Relaxed structures from a DFT study of interstitial H in amorphous InGaZnO4 (cooled at 270 K/ps)

They can include metastable forms and reference structures, such as a clean host or a free molecule. Learned potentials proposed many of the starting structures, and made any amorphous part.

A periodic cell (Ga24HIn24O96Zn24, charge +1), relaxed in r2SCAN:
169
Lattice="12.8965 0 0 0 12.8965 0 0 0 12.8965" pbc="T T T"
O 0.597 0.554 0.018
In 6.291 8.175 0.047
In 8.698 0.376 0.078
O 0.627 4.647 0.136
O 12.279 7.087 0.057
In 0.433 8.885 0.119
In 0.006 2.55 0.199
O 6.199 2.413 0.321
Zn 5.457 4.392 0.416
In 3.425 11.03 0.525
Ga 3.12 7.413 0.554
O 6.847 5.827 0.683
O 10.511 9.525 0.714
Zn 8.629 9.975 0.807
O 5.226 10.115 0.841
Ga 0.209 11.906 0.82
O 9.883 5.981 1.124
In 11.895 5.365 1.243
O 8.925 2.016 1.335
O 4.744 7.518 1.317
Zn 3.37 1.87 1.493
O 4.374 12.892 1.522
O 11.576 3.339 1.643
O 1.748 11.289 1.62
In 6.297 11.741 1.626
O 8.501 11.756 1.647
O 4.103 3.937 1.674
In 2.148 4.683 1.669
O 7.413 8.779 1.68
O 1.495 2.591 1.786
O 1.826 6.773 1.755
O 11.854 11.727 2.104
In 7.049 2.331 2.178
O 12.841 9.07 2.333
Ga 10.241 2.539 2.515
Ga 11.127 9.956 2.5
Zn 6.598 5.861 2.562
Zn 4.893 9.036 2.612
O 6.806 0.458 3.017
Zn 10.023 6.782 2.978
Zn 1.405 10.2 3.147
O 11.91 6.102 3.232
Zn 0.571 7.372 3.16
O 10.464 0.915 3.412
O 6.686 3.868 3.444
O 9.973 8.68 3.392
O 3.103 9.249 3.367
Zn 7.908 8.435 3.463
O 3.49 1.941 3.579
O 8.206 6.433 3.576
O 5.38 11.095 3.559
O 5.075 5.935 3.708
In 8.714 12.438 3.715
O 2.17 4.453 3.799
In 4.679 0.184 3.853
In 1.301 2.293 3.878
In 4.505 3.902 3.858
Ga 11.821 12.574 3.889
O 0.728 0.151 4.013
O 9.659 3.492 3.999
O 10.617 11.127 4.081
O 6.028 8.557 4.402
O 8.028 10.513 4.446
O 12.331 2.959 4.688
Zn 11.662 4.808 4.696
In 8.219 4.798 4.919
O 1.334 7.642 5
Ga 6.285 10.333 4.981
Ga 3.007 8.677 5.056
O 0.858 10.421 5.087
Ga 5.568 6.891 5.18
O 5.46 1.616 5.27
O 8.511 0.805 5.45
In 10.313 1.959 5.448
In 9.76 9.738 5.382
In 2.31 5.549 5.548
Ga 1.492 12.179 5.471
O 3.308 12.534 5.473
O 11.501 0.217 5.785
O 3.827 7.133 5.764
O 10.181 5.53 5.865
O 11.488 8.587 5.909
Zn 3.658 2.01 5.96
O 3.929 4.07 5.965
O 1.615 2.137 6.056
O 6.907 6.105 6.124
Ga 0.388 8.892 6.086
Ga 7.055 1.722 6.152
O 0.248 5.039 6.254
O 7.772 3.413 6.495
O 8.931 8.145 6.549
Ga 0.049 3.153 6.552
Ga 10.502 7.183 6.621
O 3.258 9.592 6.619
O 6.014 11.096 6.583
Zn 4.089 11.342 6.863
O 11.094 3.036 7.053
O 9.58 10.993 7.164
O 1.031 12.378 7.252
In 11.38 12.111 7.518
Ga 7.618 7.359 7.634
Zn 3.827 7.922 7.622
Zn 6.83 4.683 7.66
O 2.504 5.631 7.667
O 6.673 0.954 7.799
O 5.838 7.97 7.771
O 0.678 8.264 7.81
Zn 7.191 11.92 7.797
Zn 1.829 1.251 7.945
Ga 3.758 4.204 7.914
H 9.359 10.412 7.911
O 3.702 2.187 8
In 10.105 4.641 8.048
In 0.508 6.172 8.048
O 8.372 5.739 8.325
O 11.269 6.7 8.254
O 0.574 2.821 8.433
O 5.261 4.955 8.614
O 4.161 12.415 8.579
Ga 5.104 1.137 8.724
O 12.317 10.671 8.712
Ga 1.082 11.442 8.896
O 10.744 0.461 9.066
O 7.793 8.55 9.184
In 12.095 8.643 9.362
O 3.815 7.809 9.532
O 8.005 11.813 9.485
Ga 5.848 8.532 9.563
O 2.386 10.399 9.593
O 1.06 0.251 9.667
O 10.604 3.531 9.713
O 3.096 4.135 9.819
In 12.058 1.894 9.856
Ga 1.315 3.848 9.872
O 0.382 5.383 9.958
Ga 3.965 11.254 9.99
Ga 9.265 0.065 10.098
O 5.471 10.262 10.156
O 5.457 1.66 10.446
In 4.455 5.953 10.453
Zn 2.411 8.63 10.532
O 10.506 9.136 10.603
Ga 8.748 8.522 10.692
O 0.587 8.155 10.847
O 8.543 1.56 11.026
Zn 4.098 3.016 11.012
Zn 7 11.158 11.044
O 0.885 2.547 11.079
O 5.922 7.417 11.069
Ga 9.769 3.011 11.256
In 2.017 0.687 11.444
Zn 6.889 2.884 11.354
O 5.43 4.363 11.421
O 3.58 12.104 11.599
Zn 0.847 6.208 11.665
O 9.802 12.121 11.679
O 9.02 7.064 11.766
O 11.203 2.063 11.872
O 8.466 4.082 11.873
O 7.8 9.591 11.927
Zn 10.919 10.617 11.852
O 2.882 6.301 11.984
O 12.782 10.741 12.309
Zn 5.164 0.793 12.391
O 3.43 1.866 12.399
O 6.734 12.482 12.502
O 2.542 9.067 12.702
Ga 8.486 5.638 12.792
Zn 10.459 7.705 12.862

A periodic cell (Ga24HIn24O96Zn24, charge +1), relaxed in HSE06:
169
Lattice="12.8965 0 0 0 12.8965 0 0 0 12.8965" pbc="T T T"
O 0.583 0.554 0.011
In 6.282 8.184 0.049
In 8.679 0.364 0.084
O 12.293 7.081 0.059
In 0.432 8.881 0.105
In 0.001 2.546 0.197
O 0.621 4.632 0.153
O 6.186 2.424 0.332
Zn 5.448 4.4 0.423
Ga 3.11 7.405 0.543
In 3.429 11.026 0.525
O 6.852 5.815 0.691
O 10.501 9.523 0.721
Zn 8.616 9.966 0.827
Ga 0.22 11.906 0.831
O 5.226 10.13 0.866
O 9.889 5.983 1.115
In 11.882 5.35 1.231
O 8.912 1.993 1.341
O 4.734 7.528 1.289
O 4.373 0.007 1.534
Zn 3.358 1.874 1.5
O 11.552 3.329 1.621
O 1.768 11.306 1.619
In 6.28 11.763 1.64
O 4.076 3.945 1.673
In 2.124 4.666 1.692
O 7.408 8.746 1.677
O 8.473 11.753 1.654
O 1.476 2.584 1.808
O 1.839 6.747 1.75
O 11.875 11.72 2.118
In 7.045 2.329 2.177
O 12.849 9.064 2.318
Ga 10.232 2.526 2.513
Ga 11.138 9.954 2.498
Zn 6.622 5.85 2.571
Zn 4.895 9.022 2.612
O 6.809 0.47 3.015
Zn 10.032 6.782 2.977
Zn 0.574 7.36 3.143
Zn 1.419 10.187 3.129
O 11.915 6.085 3.21
O 10.458 0.905 3.408
O 6.664 3.857 3.434
O 9.973 8.682 3.388
O 3.114 9.241 3.378
Zn 7.914 8.427 3.465
O 3.493 1.954 3.599
O 8.22 6.418 3.582
O 5.393 11.121 3.575
O 5.083 5.944 3.701
In 8.707 12.441 3.716
In 4.487 3.93 3.841
O 2.171 4.456 3.813
In 4.674 0.191 3.864
In 1.3 2.281 3.895
Ga 11.813 12.573 3.899
O 0.717 0.15 4.036
O 9.642 3.47 3.995
O 10.62 11.12 4.071
O 6.035 8.566 4.402
O 8.042 10.524 4.46
O 12.333 2.956 4.683
Zn 11.667 4.811 4.698
In 8.219 4.791 4.92
O 1.337 7.63 4.994
Ga 6.299 10.341 4.979
Ga 3 8.669 5.061
O 0.87 10.397 5.082
Ga 5.566 6.896 5.172
O 5.458 1.567 5.293
O 8.51 0.816 5.438
In 10.311 1.955 5.441
In 9.775 9.744 5.379
Ga 1.49 12.155 5.469
O 3.296 12.516 5.463
In 2.312 5.542 5.559
O 11.479 0.217 5.792
O 10.17 5.535 5.845
O 3.828 7.131 5.771
O 11.484 8.566 5.88
Zn 3.666 2.036 5.951
O 3.943 4.08 5.956
Ga 7.055 1.719 6.15
O 1.61 2.154 6.065
O 6.908 6.122 6.112
Ga 0.376 8.87 6.067
O 0.239 5.041 6.249
Ga 0.037 3.161 6.545
O 7.737 3.422 6.473
Ga 10.496 7.179 6.61
O 8.94 8.158 6.551
O 3.265 9.597 6.61
O 6.028 11.079 6.589
Zn 4.106 11.35 6.851
O 11.077 3.056 7.032
O 9.673 10.975 7.16
O 1.006 12.365 7.24
In 11.422 12.129 7.534
Zn 6.816 4.709 7.643
Ga 7.632 7.372 7.632
Zn 3.869 7.971 7.618
O 2.466 5.58 7.66
O 6.674 0.974 7.808
O 5.861 7.984 7.787
O 0.64 8.247 7.796
Zn 7.152 11.94 7.826
Zn 1.818 1.257 7.938
Ga 3.752 4.198 7.916
H 9.414 10.421 7.907
O 3.706 2.189 7.992
In 10.102 4.658 8.035
In 0.489 6.162 8.045
O 11.26 6.675 8.233
O 8.372 5.743 8.301
O 0.543 2.819 8.432
O 5.247 4.954 8.615
O 4.21 12.405 8.586
Ga 5.103 1.15 8.728
O 12.347 10.687 8.738
Ga 1.119 11.44 8.891
O 10.775 0.462 9.09
O 7.804 8.535 9.202
In 12.111 8.669 9.366
O 3.826 7.797 9.523
O 8.022 11.827 9.488
O 1.165 0.243 9.643
Ga 5.867 8.531 9.579
O 2.416 10.388 9.581
O 10.554 3.538 9.695
In 12.022 1.953 9.85
O 3.087 4.122 9.818
Ga 1.314 3.837 9.862
O 0.38 5.371 9.948
Ga 3.977 11.257 9.998
Ga 9.283 0.071 10.11
O 5.479 10.259 10.169
O 5.45 1.672 10.448
In 4.456 5.957 10.444
Zn 2.421 8.617 10.531
O 10.517 9.139 10.594
Ga 8.764 8.52 10.701
O 0.587 8.162 10.84
O 8.546 1.556 11.037
Zn 4.09 3.021 11.024
Zn 7.015 11.155 11.048
O 0.867 2.537 11.065
O 5.912 7.423 11.084
Ga 9.746 3.019 11.252
Zn 6.874 2.898 11.365
O 5.406 4.378 11.429
In 2.007 0.684 11.452
O 3.566 12.092 11.608
Zn 0.839 6.2 11.656
O 9.803 12.133 11.695
O 9.036 7.061 11.763
O 11.204 2.113 11.854
O 8.455 4.09 11.877
O 2.87 6.333 11.949
O 7.808 9.585 11.931
Zn 10.914 10.617 11.864
O 12.776 10.735 12.334
Zn 5.157 0.802 12.396
O 3.413 1.858 12.398
O 6.728 12.484 12.512
O 2.53 9.067 12.719
Ga 8.482 5.647 12.79
Zn 10.47 7.699 12.87

A periodic cell (Ga24HIn24O96Zn24, charge -1), relaxed in r2SCAN:
169
Lattice="12.8965 0 0 0 12.8965 0 0 0 12.8965" pbc="T T T"
O 0.602 0.57 0.013
O 12.265 7.085 0.048
In 6.283 8.183 0.046
In 8.704 0.35 0.067
O 0.62 4.661 0.143
In -0.001 2.566 0.185
In 0.431 8.877 0.154
O 6.21 2.428 0.343
Zn 5.445 4.384 0.416
In 3.454 11.045 0.506
Ga 3.11 7.409 0.583
O 6.836 5.804 0.693
O 10.546 9.551 0.695
Zn 8.655 9.94 0.816
Ga 0.226 11.925 0.835
O 5.227 10.098 0.861
O 9.882 5.984 1.127
In 11.886 5.377 1.248
O 8.943 1.987 1.321
O 4.747 7.495 1.319
O 4.404 0.014 1.502
Zn 3.37 1.902 1.486
O 11.559 3.342 1.625
O 1.795 11.35 1.609
In 6.318 11.716 1.638
O 8.522 11.735 1.642
O 4.08 3.958 1.673
In 2.126 4.7 1.692
O 7.415 8.757 1.668
O 1.48 2.6 1.79
O 1.794 6.792 1.776
O 11.9 11.728 2.142
In 7.09 2.334 2.196
O 12.855 9.074 2.339
Ga 10.257 2.501 2.513
Ga 11.133 9.965 2.511
Zn 6.563 5.907 2.569
Zn 4.876 8.994 2.647
O 6.833 0.449 3.006
Zn 10.02 6.812 2.978
Zn 1.472 10.195 3.07
O 11.907 6.101 3.228
Zn 0.554 7.399 3.248
O 9.938 8.708 3.303
O 10.5 0.881 3.403
O 6.66 3.891 3.413
O 3.108 9.175 3.385
Zn 7.922 8.465 3.473
O 3.488 1.948 3.551
O 8.193 6.44 3.561
O 5.372 11.107 3.552
O 5.035 5.945 3.718
In 8.751 12.402 3.72
In 4.716 0.215 3.834
O 2.161 4.468 3.812
In 1.309 2.281 3.889
In 4.494 3.907 3.869
O 9.591 3.417 3.969
Ga 11.853 12.567 3.967
O 0.776 0.126 4.055
O 10.653 11.102 4.107
O 6.027 8.559 4.39
O 8.028 10.472 4.384
O 12.328 2.953 4.665
Zn 11.668 4.809 4.692
In 8.182 4.787 4.888
Ga 6.287 10.336 4.97
O 1.172 10.351 5.028
O 1.235 7.7 5.101
Ga 2.832 8.821 5.139
O 5.483 1.698 5.213
Ga 5.497 6.926 5.188
O 8.513 0.819 5.398
In 10.327 1.939 5.448
In 2.286 5.61 5.547
In 9.741 9.776 5.489
Ga 1.594 12.147 5.487
O 3.399 12.603 5.486
O 11.391 8.343 5.599
O 11.559 0.253 5.829
O 10.105 5.441 5.784
O 3.757 7.208 5.767
Zn 3.685 2 5.972
O 3.904 4.093 5.968
Ga 7.065 1.714 6.136
O 1.632 2.163 6.056
O 6.842 6.1 6.104
Ga 0.125 9.066 6.095
O 0.226 5.036 6.219
Ga 0.049 3.153 6.543
O 7.747 3.417 6.483
Ga 10.437 7.092 6.528
O 8.887 8.091 6.52
H 12.144 10.459 6.587
O 6.11 11.122 6.566
O 3.364 9.663 6.679
Zn 4.208 11.4 6.887
O 11.096 3.042 7.038
O 9.379 11.123 7.048
O 1.224 12.354 7.277
In 11.216 11.949 7.487
Zn 6.779 4.686 7.623
Ga 7.603 7.347 7.641
Zn 3.843 7.977 7.62
Zn 7.608 11.8 7.613
O 6.732 0.885 7.741
O 2.432 5.618 7.672
O 5.831 7.966 7.79
O 0.485 8.323 7.811
Zn 1.879 1.258 7.934
Ga 3.726 4.212 7.904
O 3.768 2.18 8
In 10.077 4.617 8.036
In 0.427 6.215 8.006
O 11.193 6.553 8.146
O 8.327 5.707 8.311
O 0.576 2.826 8.419
O 5.223 4.976 8.606
O 4.188 12.428 8.607
Ga 5.207 1.096 8.708
Ga 1.062 11.505 8.933
O 10.699 0.472 9.006
O 12.256 10.863 9.079
O 7.765 8.504 9.217
In 12.142 8.8 9.449
O 3.787 7.803 9.531
O 7.92 11.896 9.522
Ga 5.837 8.519 9.584
O 2.357 10.433 9.643
O 1.076 0.329 9.671
O 10.601 3.506 9.703
In 12.059 1.849 9.819
Ga 1.282 3.875 9.848
O 3.074 4.13 9.812
O 0.373 5.425 9.94
Ga 3.959 11.261 9.993
Ga 9.257 0.066 10.078
O 5.422 10.219 10.234
O 5.497 1.662 10.437
In 4.425 5.946 10.454
Zn 2.435 8.662 10.571
Ga 8.739 8.534 10.703
O 10.524 9.069 10.702
O 0.614 8.173 10.89
O 8.545 1.562 11.046
Zn 4.121 3 10.951
Zn 6.976 11.168 11.028
O 0.873 2.585 11.077
O 5.881 7.404 11.09
Ga 9.782 2.998 11.254
In 2.028 0.731 11.448
Zn 6.906 2.886 11.372
O 5.425 4.36 11.416
O 3.586 12.136 11.599
Zn 0.839 6.216 11.659
O 9.837 12.139 11.662
O 8.968 7.079 11.797
Zn 10.96 10.65 11.843
O 11.215 2.044 11.856
O 8.488 4.086 11.879
O 7.794 9.611 11.929
O 2.87 6.305 12.003
O 12.816 10.742 12.338
Zn 5.178 0.808 12.42
O 3.451 1.898 12.392
O 6.732 12.476 12.522
O 2.551 9.072 12.735
Ga 8.481 5.634 12.816
Zn 10.459 7.729 12.823

A periodic cell (Ga24HIn24O96Zn24, charge -1), relaxed in HSE06:
169
Lattice="12.8965 0 0 0 12.8965 0 0 0 12.8965" pbc="T T T"
O 0.596 0.57 0.021
In 6.273 8.2 0.045
In 8.677 0.342 0.076
O 12.285 7.086 0.054
In 12.894 2.564 0.186
O 0.615 4.651 0.162
In 0.442 8.878 0.157
O 6.208 2.44 0.354
Zn 5.443 4.388 0.417
In 3.459 11.048 0.511
Ga 3.107 7.403 0.573
O 6.846 5.792 0.688
O 10.529 9.544 0.711
Zn 8.636 9.932 0.84
O 5.227 10.116 0.881
Ga 0.235 11.924 0.85
O 9.889 5.988 1.117
In 11.876 5.366 1.237
O 8.931 1.966 1.319
O 4.744 7.508 1.296
O 4.4 0.026 1.517
Zn 3.365 1.912 1.493
O 11.539 3.333 1.605
O 1.808 11.351 1.609
O 4.055 3.97 1.664
In 2.105 4.691 1.71
O 7.408 8.724 1.667
In 6.3 11.742 1.651
O 8.492 11.731 1.651
O 1.469 2.598 1.81
O 1.811 6.776 1.772
In 7.095 2.341 2.2
O 11.92 11.711 2.161
O 12.864 9.069 2.332
Ga 10.251 2.481 2.501
Ga 11.141 9.953 2.522
Zn 6.576 5.913 2.563
Zn 4.876 8.984 2.649
O 6.839 0.467 3.003
Zn 10.025 6.799 2.99
Zn 1.48 10.187 3.07
O 11.919 6.088 3.203
Zn 0.562 7.389 3.238
O 9.945 8.699 3.304
O 10.496 0.863 3.392
O 6.629 3.885 3.403
O 3.115 9.176 3.401
Zn 7.931 8.46 3.476
O 3.497 1.97 3.573
O 8.194 6.427 3.558
O 5.394 11.134 3.564
O 5.036 5.963 3.701
In 8.746 12.397 3.72
In 4.719 0.226 3.845
In 4.47 3.945 3.847
O 2.165 4.483 3.821
In 1.31 2.273 3.9
O 9.537 3.364 3.947
Ga 11.847 12.559 3.977
O 0.766 0.129 4.074
O 10.652 11.093 4.108
O 6.027 8.567 4.39
O 8.044 10.471 4.396
O 12.327 2.949 4.65
Zn 11.69 4.815 4.691
In 8.17 4.774 4.873
O 1.163 10.341 5.033
Ga 6.301 10.341 4.967
O 1.233 7.695 5.106
Ga 2.825 8.813 5.147
O 5.49 1.65 5.236
Ga 5.492 6.93 5.176
O 8.518 0.805 5.398
In 10.319 1.933 5.424
In 9.752 9.781 5.506
Ga 1.602 12.132 5.481
O 3.398 12.582 5.464
In 2.285 5.606 5.562
O 11.38 8.343 5.608
O 10.088 5.447 5.702
O 11.539 0.254 5.832
O 3.757 7.203 5.775
Zn 3.7 2.035 5.957
O 3.918 4.108 5.96
Ga 7.073 1.699 6.14
O 1.63 2.192 6.055
O 6.836 6.108 6.086
Ga 0.113 9.054 6.097
O 0.224 5.033 6.207
Ga 0.034 3.158 6.532
O 7.721 3.417 6.46
Ga 10.424 7.067 6.501
O 8.895 8.091 6.524
H 12.137 10.46 6.593
O 6.124 11.104 6.57
O 3.363 9.668 6.673
Zn 4.224 11.409 6.877
O 11.073 3.054 6.998
O 9.398 11.117 7.061
O 1.244 12.371 7.264
In 11.215 11.965 7.491
Zn 6.757 4.703 7.595
Ga 7.616 7.349 7.643
Zn 3.881 8.012 7.618
Zn 7.616 11.793 7.628
O 2.391 5.576 7.669
O 6.744 0.89 7.755
O 5.854 7.973 7.808
O 0.424 8.299 7.822
Zn 1.88 1.282 7.922
Ga 3.715 4.211 7.905
O 3.778 2.184 7.988
In 10.055 4.593 8.019
In 0.394 6.197 8.007
O 11.173 6.454 8.083
O 8.322 5.694 8.279
O 0.545 2.829 8.418
O 5.207 4.979 8.604
O 4.217 12.421 8.615
Ga 5.212 1.1 8.708
Ga 1.107 11.537 8.916
O 10.717 0.466 9.031
O 12.299 10.909 9.059
O 7.781 8.483 9.235
O 3.799 7.797 9.526
In 12.195 8.886 9.486
O 7.944 11.896 9.538
Ga 5.859 8.518 9.598
O 2.372 10.435 9.636
O 1.137 0.345 9.664
O 10.563 3.481 9.677
In 12.048 1.871 9.822
Ga 1.276 3.87 9.841
O 3.063 4.117 9.807
O 0.372 5.42 9.939
Ga 3.968 11.264 10.001
Ga 9.271 0.069 10.1
O 5.426 10.216 10.243
O 5.494 1.673 10.434
In 4.428 5.951 10.445
Zn 2.457 8.659 10.581
Ga 8.766 8.537 10.709
O 10.538 9.101 10.681
O 0.627 8.194 10.901
Zn 4.117 3.004 10.954
Zn 6.986 11.162 11.034
O 8.546 1.558 11.059
O 0.865 2.583 11.074
O 5.874 7.411 11.103
Ga 9.771 2.996 11.245
Zn 6.901 2.899 11.379
O 5.407 4.372 11.417
In 2.021 0.729 11.461
O 3.567 12.124 11.608
Zn 0.835 6.216 11.656
O 9.838 12.156 11.692
O 11.225 2.079 11.841
O 9.005 7.075 11.784
O 8.492 4.094 11.873
O 7.804 9.601 11.933
Zn 10.938 10.649 11.889
O 2.864 6.334 11.973
Zn 5.178 0.823 12.423
O 3.442 1.891 12.389
O 12.802 10.736 12.368
O 6.721 12.476 12.532
Ga 8.485 5.644 12.803
Zn 10.471 7.72 12.849
O 2.55 9.075 12.753

A periodic cell (Ga24HIn24O96Zn24, charge +1), relaxed in r2SCAN:
169
Lattice="12.8965 0 0 0 12.8965 0 0 0 12.8965" pbc="T T T"
Zn 10.444 7.694 0.036
In 8.696 0.372 0.116
O 0.597 0.553 0.054
O 0.61 4.646 0.137
O 12.27 7.085 0.069
In 6.293 8.132 0.062
In 0.426 8.881 0.138
In 12.892 2.548 0.199
O 6.208 2.41 0.334
Zn 5.452 4.391 0.411
Ga 3.104 7.411 0.539
In 3.425 11.019 0.518
O 6.857 5.817 0.683
O 10.503 9.515 0.759
Zn 8.619 9.95 0.848
O 5.237 10.107 0.81
Ga 0.211 11.906 0.862
O 9.882 5.974 1.153
In 11.898 5.364 1.266
O 4.726 7.505 1.307
O 8.929 2.004 1.367
O 4.389 0.006 1.494
Zn 3.366 1.883 1.48
O 11.559 3.333 1.639
O 1.764 11.29 1.635
In 6.291 11.728 1.639
O 4.098 3.945 1.664
In 2.145 4.689 1.663
O 1.813 6.776 1.749
O 7.408 8.739 1.698
O 8.495 11.745 1.655
O 1.493 2.602 1.789
In 7.049 2.335 2.197
O 11.868 11.711 2.16
O 12.843 9.067 2.356
Ga 10.248 2.533 2.546
Zn 6.621 5.864 2.57
Zn 4.88 9.014 2.605
Ga 11.128 9.946 2.562
O 6.818 0.453 3.029
Zn 10.039 6.793 3.019
Zn 0.589 7.377 3.18
Zn 1.412 10.201 3.161
O 11.922 6.104 3.25
O 10.479 0.91 3.447
O 9.984 8.684 3.446
O 3.094 9.223 3.371
O 6.692 3.879 3.452
Zn 7.93 8.452 3.494
O 5.348 11.085 3.514
O 3.516 1.955 3.561
O 8.214 6.437 3.588
O 5.079 5.944 3.696
In 8.729 12.43 3.724
In 4.701 0.199 3.846
In 4.505 3.919 3.849
O 2.181 4.468 3.799
In 1.318 2.3 3.881
Ga 11.841 12.569 3.945
O 0.751 0.16 4.028
O 9.646 3.471 4.028
O 10.606 11.142 4.136
O 6.01 8.55 4.391
O 7.997 10.497 4.389
O 12.342 2.963 4.694
Zn 11.688 4.819 4.726
In 8.231 4.815 4.938
Ga 6.248 10.33 4.943
O 1.316 7.663 5.029
Ga 2.999 8.689 5.074
O 0.879 10.441 5.103
Ga 5.561 6.889 5.178
O 5.492 1.642 5.269
O 3.364 12.544 5.436
O 8.52 0.785 5.494
In 10.343 1.955 5.47
In 9.685 9.818 5.497
Ga 1.544 12.19 5.474
In 2.318 5.548 5.561
O 11.585 0.245 5.844
O 3.822 7.136 5.771
O 10.194 5.55 5.864
Zn 3.693 2.022 5.957
O 1.657 2.181 6.043
O 3.951 4.085 5.968
O 11.456 8.67 5.98
O 6.896 6.108 6.134
Ga 0.368 8.928 6.107
Ga 7.072 1.764 6.161
O 0.258 5.043 6.264
O 7.793 3.439 6.525
O 8.9 8.127 6.523
O 6.054 11.151 6.52
Ga 0.073 3.152 6.56
Ga 10.494 7.212 6.615
O 3.309 9.612 6.619
Zn 4.141 11.373 6.862
O 11.113 3.06 7.06
O 9.325 11.141 7.114
Zn 7.584 12.01 7.336
O 1.276 12.412 7.271
In 11.124 12.053 7.488
Zn 3.833 7.936 7.627
Zn 6.838 4.72 7.679
O 2.509 5.623 7.678
Ga 7.619 7.39 7.655
O 6.772 0.895 7.789
O 5.839 7.973 7.801
O 0.687 8.277 7.821
Zn 1.904 1.27 7.934
Ga 3.776 4.199 7.915
O 3.784 2.172 7.997
In 10.123 4.662 8.063
In 0.516 6.189 8.054
O 11.269 6.715 8.247
O 8.385 5.769 8.342
O 0.608 2.798 8.431
O 5.263 4.971 8.628
O 12.287 10.683 8.572
O 4.176 12.411 8.588
Ga 5.19 1.078 8.712
Ga 1.029 11.478 8.854
O 10.69 0.451 9.07
O 7.782 8.594 9.219
H 8.457 10.901 9.248
In 12.07 8.678 9.335
O 3.798 7.818 9.541
O 8.012 11.731 9.505
Ga 5.827 8.527 9.589
O 2.32 10.431 9.601
O 0.939 0.248 9.71
O 10.621 3.504 9.706
In 12.088 1.84 9.841
O 3.098 4.114 9.809
Ga 1.314 3.843 9.875
O 0.379 5.378 9.953
Ga 3.919 11.25 9.98
Ga 9.297 0.065 10.172
O 5.415 10.239 10.216
O 5.501 1.64 10.437
In 4.434 5.944 10.457
Zn 2.366 8.646 10.5
O 10.483 9.18 10.583
Ga 8.756 8.488 10.714
O 0.548 8.167 10.841
O 8.533 1.532 11.037
Zn 4.117 2.983 10.973
O 0.883 2.551 11.091
O 5.919 7.394 11.076
Ga 9.786 2.989 11.244
Zn 6.865 11.093 11.18
In 1.989 0.674 11.448
Zn 6.887 2.885 11.366
O 5.424 4.351 11.419
O 3.556 12.103 11.595
Zn 0.817 6.212 11.661
O 9.781 12.086 11.72
O 9.053 7.038 11.776
O 11.199 2.013 11.859
O 8.484 4.057 11.88
Zn 10.914 10.585 11.907
O 2.859 6.288 11.979
O 7.805 9.565 11.95
O 12.771 10.742 12.35
Zn 5.149 0.799 12.419
O 3.423 1.863 12.378
O 6.732 12.49 12.514
O 2.527 9.066 12.698
Ga 8.503 5.613 12.805
